Relaxed point defects in Ba3In8Si6Al6F2O35 (C2)

Each is one defect in a periodic cell, named by the atoms that it adds and removes. Nearby atoms may have rearranged, and its site needn't be the most stable one. Unless it was free, the lattice is the bulk crystal's, which may come from another functional.

Al in place of one Si atom (Al19Ba9F6In24O105Si17, charge -1), loosely relaxed in r2SCAN:
180
Lattice="9.3405 0 0.0011 4.6702 8.1162 0.0005 -0.0824 0 32.8915" pbc="T T T"
In 3.119 -0.001 0.883
In 7.792 2.708 0.878
In 3.125 5.41 0.883
In 0.002 0.001 1.613
In 4.677 2.7 1.603
In 9.347 5.408 1.613
O 4.583 0.763 2.448
O 1.733 0.869 2.427
O 7.753 1.115 2.446
O 9.245 3.466 2.432
O 6.401 3.572 2.424
O 3.09 3.806 2.42
O 11.074 6.293 2.403
O 7.749 6.513 2.449
O 4.57 6.181 2.455
In 6.264 0.017 3.53
In 1.591 2.729 3.548
In 6.237 5.423 3.534
In 3.113 0.007 3.927
In 7.792 2.741 3.927
In 12.421 5.421 3.938
O 12.343 7.277 4.833
O 2.983 1.824 4.853
O 10.929 4.376 4.887
O 7.635 4.565 4.853
O 6.278 1.7 4.964
F 9.421 1.926 4.968
F 4.759 4.641 4.954
O 6.272 7.098 4.968
F 9.452 7.357 4.959
Al 3.045 1.806 6.587
Si 6.185 1.787 6.593
Al 10.838 4.491 6.634
Al 7.679 4.567 6.592
Si 6.183 7.201 6.601
Al 12.425 7.277 6.568
O 2.585 0.19 7.13
O 4.712 7.62 7.129
O 4.688 2.024 7.155
O 7.118 2.996 7.15
O 11.892 5.765 7.224
O 6.746 0.416 7.263
O 9.246 4.787 7.28
O 6.577 5.764 7.254
O 2.084 3.008 7.369
Ba 9.281 1.924 8.644
Ba 4.481 4.455 8.634
Ba 9.381 7.143 8.64
O 2.059 0.646 10.344
O 4.575 1.508 10.344
O 6.76 3.338 10.339
O 4.579 6.89 10.348
O 7.247 0.529 10.359
O 2.585 3.25 10.399
O 9.257 4.202 10.385
O 7.28 5.962 10.364
O 11.416 6.037 10.369
Si 3.073 1.785 10.933
Si 7.745 4.504 10.933
Si 12.425 7.2 10.932
Al 6.193 1.796 10.982
Al 10.864 4.501 11.024
Al 6.194 7.205 10.977
O 3.076 1.762 12.531
O 7.725 4.494 12.531
O 12.422 7.196 12.53
O 6.191 1.798 12.701
O 10.86 4.508 12.735
O 6.189 7.206 12.7
Al 3.073 1.788 14.222
Al 7.74 4.496 14.223
Al 12.412 7.201 14.222
Si 6.188 1.793 14.283
Si 10.858 4.499 14.315
Si 6.188 7.203 14.281
O 2.483 0.265 14.901
O 6.721 0.362 14.893
O 4.685 2.042 14.898
O 7.154 2.971 14.901
O 2.06 3.067 14.909
O 9.349 4.741 14.917
O 11.82 5.685 14.921
O 6.72 5.774 14.896
O 4.684 7.454 14.897
Ba 9.299 1.786 16.415
Ba 4.636 4.496 16.416
Ba 9.299 7.204 16.416
O 2.567 0.35 18.04
O 6.744 0.253 18.032
O 4.572 2.084 18.036
O 2.071 2.958 18.034
O 7.237 3.056 18.041
O 9.243 4.792 18.04
O 6.743 5.663 18.033
O 11.909 5.76 18.044
O 4.572 7.495 18.037
Si 3.069 1.798 18.625
Si 7.74 4.503 18.626
Si 12.41 7.208 18.626
Al 6.186 1.794 18.689
Al 10.856 4.5 18.691
Al 6.185 7.205 18.689
O 3.068 1.802 20.215
O 7.736 4.507 20.216
O 12.407 7.215 20.216
O 6.184 1.783 20.395
O 10.854 4.488 20.397
O 6.184 7.194 20.395
Al 3.063 1.799 21.917
Al 7.733 4.505 21.918
Al 12.403 7.21 21.919
Si 6.179 1.795 21.983
Si 10.849 4.5 21.985
Si 6.179 7.206 21.983
O 2.003 0.542 22.561
O 7.176 0.636 22.586
O 4.676 1.508 22.581
O 6.673 3.247 22.562
O 2.506 3.341 22.585
O 9.346 4.214 22.582
O 7.176 6.047 22.585
O 11.344 5.953 22.563
O 4.676 6.919 22.581
Ba 9.313 1.801 24.199
Ba 4.642 4.506 24.198
Ba 9.313 7.211 24.199
O 2.479 0.423 25.584
O 7.149 3.128 25.585
O 11.819 5.833 25.586
O 6.819 0.315 25.697
O 4.573 2.011 25.71
O 2.149 3.02 25.697
O 9.244 4.717 25.711
O 6.819 5.726 25.697
O 4.573 7.422 25.709
Si 3.062 1.79 26.268
Al 6.207 1.844 26.322
Si 7.732 4.495 26.268
Al 10.877 4.55 26.323
Si 12.403 7.2 26.269
Al 6.207 7.255 26.321
F 9.173 2.024 27.836
F 4.502 4.73 27.835
F 9.173 7.436 27.836
O 2.965 1.7 27.885
O 7.636 4.405 27.885
O 12.306 7.11 27.886
O 6.297 1.854 28.035
O 10.967 4.56 28.036
O 6.297 7.265 28.034
In 6.151 0.026 28.98
In 10.821 2.731 28.981
In 6.151 5.437 28.978
In 3.014 0.018 29.374
In 7.685 2.723 29.374
In 12.355 5.429 29.376
O 4.695 0.776 30.41
O 7.551 0.863 30.431
O 1.496 1.108 30.4
O 9.365 3.481 30.412
O 2.882 3.568 30.428
O 6.167 3.814 30.398
O 4.696 6.189 30.41
O 7.552 6.274 30.429
O 10.836 6.519 30.401
In 9.262 0.002 31.313
In 4.593 2.706 31.309
In 9.261 5.412 31.313
In 1.479 2.708 32.04
In 6.148 5.414 32.037
In 10.817 8.115 32.041
O 9.26 1.59 32.877
O 3.22 1.896 32.877
O 5.971 1.918 32.858
O 4.591 4.296 32.871
O 7.887 4.609 32.882
O 10.641 4.627 32.855
O 9.255 7.002 32.877
O 5.968 7.329 32.862
O 12.56 7.313 32.884

Al in place of one Si atom (Al19Ba9F6In24O105Si17, charge +1, atomic moments summing to 1.7 μB), loosely relaxed in r2SCAN:
180
Lattice="9.3405 0 0.0011 4.6702 8.1162 0.0005 -0.0824 0 32.8915" pbc="T T T"
O 9.344 1.59 0.002
O 3.295 1.913 0.009
O 4.674 4.296 0.002
O 7.965 4.618 0.009
O 9.344 7.001 0.002
O 12.635 7.323 0.01
In 3.115 0.001 0.871
In 7.785 2.707 0.871
In 3.116 5.412 0.873
In 0 0 1.602
In 4.669 2.704 1.602
In 9.34 5.411 1.602
O 1.723 0.861 2.441
O 6.394 3.563 2.44
O 11.064 6.266 2.447
O 4.576 0.767 2.461
O 7.752 1.106 2.462
O 9.245 3.474 2.459
O 3.083 3.815 2.462
O 4.573 6.179 2.461
O 7.752 6.52 2.459
In 6.25 0.008 3.535
In 1.577 2.721 3.531
In 6.25 5.422 3.527
In 3.108 0.019 3.922
In 7.781 2.719 3.921
In 3.114 5.426 3.929
O 2.984 1.857 4.836
O 7.66 4.558 4.833
O 12.319 7.258 4.851
O 6.292 1.685 4.987
F 9.439 1.978 5.003
O 10.973 4.387 5.003
F 4.775 4.677 5
O 6.28 7.101 4.978
F 9.434 7.386 5.001
Al 3.062 1.844 6.56
Si 6.2 1.782 6.614
Al 7.739 4.546 6.556
Si 10.88 4.485 6.631
Si 6.198 7.196 6.606
Al 12.4 7.247 6.577
O 2.459 0.303 7.141
O 4.691 2.017 7.156
O 7.119 3.016 7.156
O 9.366 4.703 7.166
O 11.806 5.708 7.179
O 4.694 7.418 7.168
O 6.782 0.417 7.289
O 2.115 3.114 7.306
O 6.784 5.826 7.27
Ba 9.269 1.806 8.727
Ba 4.684 4.489 8.724
Ba 9.253 7.194 8.723
O 1.944 0.555 10.212
O 4.695 1.347 10.25
O 6.768 3.31 10.31
O 9.254 4.211 10.319
O 7.231 5.91 10.319
O 7.427 0.58 10.381
O 2.655 3.386 10.404
O 11.289 6.154 10.353
O 4.534 6.729 10.352
Al 3.086 1.732 10.764
Si 7.749 4.477 10.909
Al 6.145 7.154 10.94
Si 12.416 7.191 10.939
Al 6.24 1.754 10.961
Al 10.835 4.58 11.007
O 2.994 1.842 12.534
O 7.745 4.478 12.5
O 12.418 7.188 12.531
O 6.157 1.791 12.682
O 10.84 4.545 12.714
O 6.21 7.23 12.659
Al 7.745 4.506 14.201
Al 12.415 7.214 14.229
Al 3.065 1.832 14.302
Si 6.191 1.801 14.275
Si 10.843 4.539 14.298
Si 6.187 7.209 14.25
O 2.527 0.256 14.833
O 6.695 5.771 14.845
O 6.705 0.368 14.879
O 4.691 2.088 14.879
O 7.177 2.97 14.861
O 2.02 3.092 14.884
O 9.341 4.793 14.897
O 11.833 5.693 14.911
O 4.697 7.495 14.866
Ba 9.261 1.794 16.473
Ba 4.642 4.54 16.472
Ba 9.331 7.181 16.477
O 6.773 0.27 18.02
O 2.55 0.36 18.017
O 4.575 2.065 18.021
O 2.091 2.968 18.013
O 7.215 3.068 18.028
O 9.246 4.762 18.028
O 6.769 5.677 18.018
O 11.882 5.773 18.033
O 4.577 7.463 18.021
Si 3.07 1.798 18.615
Si 7.742 4.503 18.623
Si 12.413 7.208 18.625
Al 6.185 1.795 18.689
Al 10.859 4.494 18.693
Al 6.191 7.207 18.687
O 3.067 1.802 20.204
O 7.737 4.508 20.211
O 12.411 7.215 20.212
O 6.188 1.783 20.392
O 10.858 4.484 20.395
O 6.189 7.193 20.389
Al 3.066 1.801 21.91
Al 7.737 4.505 21.915
Al 12.407 7.21 21.916
Si 6.183 1.795 21.981
Si 10.854 4.499 21.983
Si 6.183 7.206 21.978
O 2.015 0.539 22.557
O 7.17 0.63 22.586
O 4.678 1.518 22.575
O 6.687 3.242 22.562
O 2.502 3.335 22.587
O 9.349 4.223 22.581
O 11.358 5.947 22.564
O 7.171 6.042 22.584
O 4.68 6.929 22.578
Ba 9.313 1.804 24.155
Ba 4.642 4.511 24.155
Ba 9.314 7.214 24.153
O 2.495 0.413 25.606
O 7.166 3.118 25.608
O 11.835 5.824 25.609
O 6.787 0.303 25.73
O 4.565 2.036 25.724
O 2.117 3.009 25.729
O 9.236 4.742 25.727
O 6.788 5.714 25.73
O 4.565 7.447 25.726
Si 3.058 1.791 26.274
Al 6.197 1.849 26.324
Si 7.728 4.497 26.276
Al 10.867 4.554 26.326
Si 12.399 7.202 26.277
Al 6.197 7.26 26.324
O 2.97 1.697 27.903
F 9.158 1.987 27.889
O 7.64 4.402 27.905
F 4.487 4.693 27.888
O 12.31 7.108 27.905
F 9.158 7.398 27.888
O 6.272 1.861 28.05
O 6.273 7.271 28.05
O 10.943 4.565 28.051
In 6.146 0.025 28.965
In 10.816 2.729 28.965
In 6.145 5.435 28.964
In 3.009 0.021 29.357
In 7.679 2.726 29.358
In 12.349 5.432 29.359
O 4.688 0.769 30.431
O 1.5 1.113 30.42
O 9.359 3.474 30.432
O 6.17 3.819 30.42
O 4.688 6.18 30.431
O 10.84 6.524 30.421
O 7.537 0.87 30.452
O 2.866 3.575 30.452
O 7.537 6.28 30.452
In 9.26 0.003 31.291
In 4.59 2.708 31.291
In 9.26 5.414 31.291
In 6.142 0.004 32.02
In 10.811 2.71 32.021
In 6.141 5.415 32.02
O 5.96 1.918 32.874
O 10.63 4.624 32.876
O 5.959 7.329 32.875

Al in place of one Si atom (Al19Ba9F6In24O105Si17, atomic moments summing to 0.8 μB), loosely relaxed in r2SCAN:
180
Lattice="9.3405 0 0.0011 4.6702 8.1162 0.0005 -0.0824 0 32.8915" pbc="T T T"
O 3.298 1.904 -0.002
O 12.633 7.31 0.004
In 7.796 8.111 0.839
In 7.793 2.701 0.857
In 3.125 5.4 0.853
In 4.682 2.697 1.577
In 9.342 5.407 1.57
In 4.665 8.103 1.574
O 1.734 0.841 2.408
O 9.241 3.478 2.439
O 6.404 3.563 2.423
O 3.093 3.801 2.44
O 4.587 6.172 2.444
O 7.759 6.522 2.442
O 4.578 0.768 2.456
O 7.76 1.099 2.456
O 11.064 6.245 2.455
In 1.575 2.682 3.443
In 6.265 0.01 3.522
In 6.267 5.416 3.514
In 3.118 0.012 3.904
In 7.774 2.736 3.92
In 3.152 5.423 3.903
O 2.946 1.86 4.835
O 7.659 4.566 4.844
F 9.453 1.946 4.907
F 4.788 4.624 4.932
O 6.277 7.109 4.948
O 12.298 7.221 4.865
F 9.446 7.361 4.941
O 6.285 1.682 4.972
O 11.017 4.294 4.973
Al 3.051 1.81 6.58
Si 6.188 1.792 6.6
Al 7.661 4.577 6.582
Si 6.181 7.212 6.584
Al 12.421 7.278 6.601
Al 10.846 4.528 6.76
O 2.607 0.19 7.107
O 4.685 2.059 7.141
O 7.136 2.995 7.148
O 4.712 7.659 7.111
O 6.551 5.768 7.24
O 6.73 0.415 7.278
O 9.23 4.872 7.265
O 11.953 5.756 7.278
O 2.037 2.985 7.359
Ba 9.23 1.855 8.746
Ba 4.555 4.482 8.735
Ba 9.341 7.192 8.74
O 7.219 0.525 10.346
O 2.078 0.629 10.319
O 4.569 1.534 10.324
O 6.767 3.325 10.321
O 7.237 5.945 10.338
O 4.568 6.927 10.327
O 2.553 3.24 10.359
O 9.245 4.225 10.35
O 11.418 6.035 10.352
Si 3.065 1.788 10.922
Si 7.735 4.502 10.926
Si 12.41 7.202 10.932
Al 6.182 1.797 10.99
Al 10.853 4.504 11.01
Al 6.183 7.207 10.979
O 3.063 1.777 12.513
O 7.722 4.493 12.517
O 12.415 7.199 12.521
O 6.182 1.8 12.696
O 10.856 4.503 12.713
O 6.185 7.209 12.689
Al 3.067 1.792 14.216
Al 7.735 4.497 14.219
Al 12.407 7.203 14.221
Si 6.183 1.795 14.284
Si 10.853 4.501 14.299
Si 6.183 7.205 14.276
O 2.494 0.259 14.877
O 6.704 0.357 14.878
O 4.679 2.058 14.88
O 7.161 2.966 14.884
O 2.037 3.062 14.883
O 9.347 4.762 14.888
O 11.83 5.675 14.895
O 6.701 5.767 14.874
O 4.681 7.472 14.877
Ba 9.295 1.789 16.45
Ba 4.631 4.497 16.449
Ba 9.297 7.206 16.448
O 6.754 0.262 18.024
O 2.556 0.357 18.032
O 4.573 2.073 18.028
O 2.082 2.966 18.024
O 7.225 3.063 18.033
O 9.243 4.781 18.029
O 6.752 5.672 18.024
O 11.898 5.767 18.036
O 4.573 7.485 18.028
Si 3.069 1.8 18.622
Si 7.74 4.505 18.622
Si 12.41 7.21 18.624
Al 6.185 1.796 18.691
Al 10.855 4.501 18.692
Al 6.185 7.206 18.691
O 3.067 1.804 20.211
O 7.737 4.51 20.212
O 12.408 7.216 20.213
O 6.185 1.784 20.396
O 10.855 4.49 20.397
O 6.185 7.195 20.395
Al 3.064 1.801 21.914
Al 7.734 4.506 21.914
Al 12.404 7.212 21.915
Si 6.18 1.796 21.984
Si 10.85 4.501 21.985
Si 6.18 7.207 21.984
O 2.011 0.54 22.564
O 7.17 0.632 22.589
O 4.676 1.517 22.583
O 6.681 3.246 22.565
O 2.5 3.338 22.588
O 9.346 4.222 22.584
O 7.171 6.043 22.589
O 11.351 5.951 22.565
O 4.676 6.927 22.582
Ba 9.317 1.804 24.178
Ba 4.647 4.509 24.177
Ba 9.316 7.214 24.178
O 2.493 0.417 25.6
O 7.163 3.122 25.601
O 11.834 5.827 25.601
O 6.806 0.308 25.72
O 4.574 2.024 25.721
O 2.135 3.013 25.72
O 9.244 4.73 25.723
O 6.806 5.718 25.72
O 4.574 7.435 25.72
Si 3.065 1.79 26.273
Al 6.206 1.847 26.324
Si 7.735 4.496 26.274
Al 10.876 4.552 26.325
Si 12.406 7.201 26.274
Al 6.205 7.258 26.324
O 2.976 1.697 27.896
F 9.172 1.997 27.867
O 7.646 4.403 27.898
F 4.502 4.703 27.867
O 12.316 7.108 27.897
F 9.172 7.408 27.867
O 6.287 1.857 28.044
O 10.957 4.562 28.045
O 6.287 7.268 28.043
In 6.156 0.024 28.969
In 10.827 2.729 28.97
In 6.156 5.435 28.969
In 3.018 0.017 29.359
In 7.688 2.722 29.361
In 12.359 5.427 29.361
O 4.697 0.768 30.422
O 7.551 0.866 30.443
O 1.506 1.106 30.411
O 9.367 3.473 30.422
O 2.879 3.572 30.442
O 6.176 3.812 30.41
O 4.696 6.18 30.421
O 7.55 6.279 30.443
O 10.847 6.518 30.413
In 4.595 2.704 31.29
In 9.266 5.408 31.288
In 4.596 8.113 31.291
In 6.152 0.001 32.014
In 1.479 2.703 32.015
In 6.147 5.408 32.015
O 9.268 1.585 32.887
O 5.969 1.909 32.866
O 4.598 4.29 32.881
O 7.885 4.61 32.887
O 10.637 4.615 32.867
O 9.276 6.997 32.886
O 5.965 7.319 32.864
